Relaxed crystal structures

GeTeSe (I212121), relaxed in r2SCAN+rVV10:
{"group": "I2_12_12_1", "cell": {"a": 6.255, "b": 5.983, "c": 9.949}, "sites": [["Ge", "4c", 0, 0.25, 0.1294], ["Se", "4a", 0.7728, 0, 0.25], ["Te", "4b", 0.25, 0.9827, 0]]}

Cs10Ge4Te3 (P-42m), relaxed in r2SCAN+rVV10:
{"group": "P-42m", "cell": {"a": 9.245, "c": 9.44}, "sites": [["Ge", "4n", 0.0982, 0.0982, 0.093], ["Cs", "4n", 0.2188, 0.2188, 0.7223], ["Cs", "4n", 0.3136, 0.3136, 0.3104], ["Cs", "2e", 0.5, 0, 0], ["Te", "1d", 0.5, 0.5, 0], ["Te", "2f", 0.5, 0, 0.5]]}

Ge2TeS3 (Cmm2), relaxed in r2SCAN+rVV10:
{"group": "Cmm2", "cell": {"a": 7.343, "b": 7.051, "c": 5.942}, "sites": [["Ge", "4d", 0.256, 0, 0.5], ["Te", "2a", 0, 0, 0.7968], ["S", "2b", 0, 0.5, 0.7235], ["S", "4c", 0.25, 0.25, 0.2622]]}

Cd2GeTeSe3 (P1), relaxed in r2SCAN+rVV10:
{"group": "P1", "cell": {"a": 5.808, "b": 5.86, "c": 7.168, "alpha": 64.54, "beta": 65.92, "gamma": 89.43}, "sites": [["Ge", "1a", 0, 0, 0], ["Cd", "1a", 0.5154, 0.5112, -0.0042], ["Cd", "1a", 0.7438, 0.2627, 0.5124], ["Te", "1a", 0.1312, 0.0546, 0.2849], ["Se", "1a", 0.62, 0.6739, 0.2532], ["Se", "1a", 0.3325, 0.8835, 0.7452], ["Se", "1a", 0.9361, 0.3901, 0.7422]]}

Ba2GeTe4 (P21/m), relaxed in r2SCAN+rVV10:
{"group": "P2_1/m", "cell": {"a": 7.685, "b": 7.63, "c": 10.189, "beta": 117.42}, "sites": [["Ba", "2e", 0.3252, 0.25, 0.5579], ["Ba", "2e", 0.8042, 0.25, 0.067], ["Ge", "2e", 0.9174, 0.25, 0.7011], ["Te", "2e", 0.8103, 0.25, 0.4198], ["Te", "2e", 0.2886, 0.25, 0.8867], ["Te", "4f", 0.2447, 0.0111, 0.2382]]}

Mg2GeTe2Se2 (C2), relaxed in r2SCAN+rVV10:
{"group": "C2", "cell": {"a": 8.49, "b": 11.647, "c": 5.985, "beta": 136.08}, "sites": [["Ge", "2a", 0, 0, 0], ["Mg", "2a", 0, 0.4903, 0], ["Mg", "2b", 0, 0.267, 0.5], ["Te", "4c", 0.2649, 0.1361, 0.0527], ["Se", "4c", 0.2123, 0.8732, 0.4557]]}

Ge6Ir4Te3Se3 (R-3), relaxed in r2SCAN+rVV10:
{"group": "R-3", "cell": {"a": 12.384, "c": 15.37}, "sites": [["Ir", "6c", 0, 0, 0.249], ["Ir", "18f", 0.8392, 0.6726, 0.421], ["Ge", "18f", 0.835, 0.0004, 0.1637], ["Ge", "18f", 0.9396, 0.2041, 0.5589], ["Te", "18f", 0.9293, 0.2125, 0.0689], ["Se", "18f", 0.8392, 0.0234, 0.6644]]}

GeSiTe2Se2 (C2), relaxed in r2SCAN+rVV10:
{"group": "C2", "cell": {"a": 8.625, "b": 9.727, "c": 5.98, "beta": 133.4}, "sites": [["Ge", "2a", 0, 0.1294, 0], ["Si", "2b", 0, 0.3691, 0.5], ["Se", "4c", 0.7794, 0.2551, 0.0391], ["Te", "4c", 0.2571, 0.9983, 0.5171]]}

GeSiTeSe3 (P1), relaxed in r2SCAN:
{"group": "P1", "cell": {"a": 6.207, "b": 6.013, "c": 6.31, "alpha": 61.7, "beta": 62.85, "gamma": 90.21}, "sites": [["Ge", "1a", 0, 0, 0], ["Si", "1a", 0.768, 0.2565, 0.4918], ["Se", "1a", 0.6611, 0.6144, 0.2514], ["Se", "1a", 0.0956, 0.1282, 0.2599], ["Se", "1a", 0.8775, 0.3589, 0.7411], ["Te", "1a", 0.3933, 0.8786, 0.74]]}

GeSi2Te4S2 (I-42d), relaxed in r2SCAN:
{"group": "I-42d", "cell": {"a": 6.026, "c": 30.114}, "sites": [["Ge", "4a", 0, 0, 0], ["Si", "8c", 0, 0, 0.3401], ["Te", "16e", 0.2504, 0.255, 0.0475], ["S", "8d", 0.6952, 0.25, 0.125]]}

GeSi2Te4SeS (I212121), relaxed in r2SCAN+rVV10:
{"group": "I2_12_12_1", "cell": {"a": 5.946, "b": 6.041, "c": 30.182}, "sites": [["Ge", "4c", 0, 0.25, 0.1232], ["Si", "4c", 0, 0.25, 0.4653], ["Si", "4c", 0, 0.25, 0.7876], ["Te", "8d", 0.2523, 0.5097, 0.1699], ["Te", "8d", 0.2605, 1.0006, 0.0763], ["Se", "4a", 0.2748, 0, 0.25], ["S", "4b", 0.25, 0.5519, 0]]}
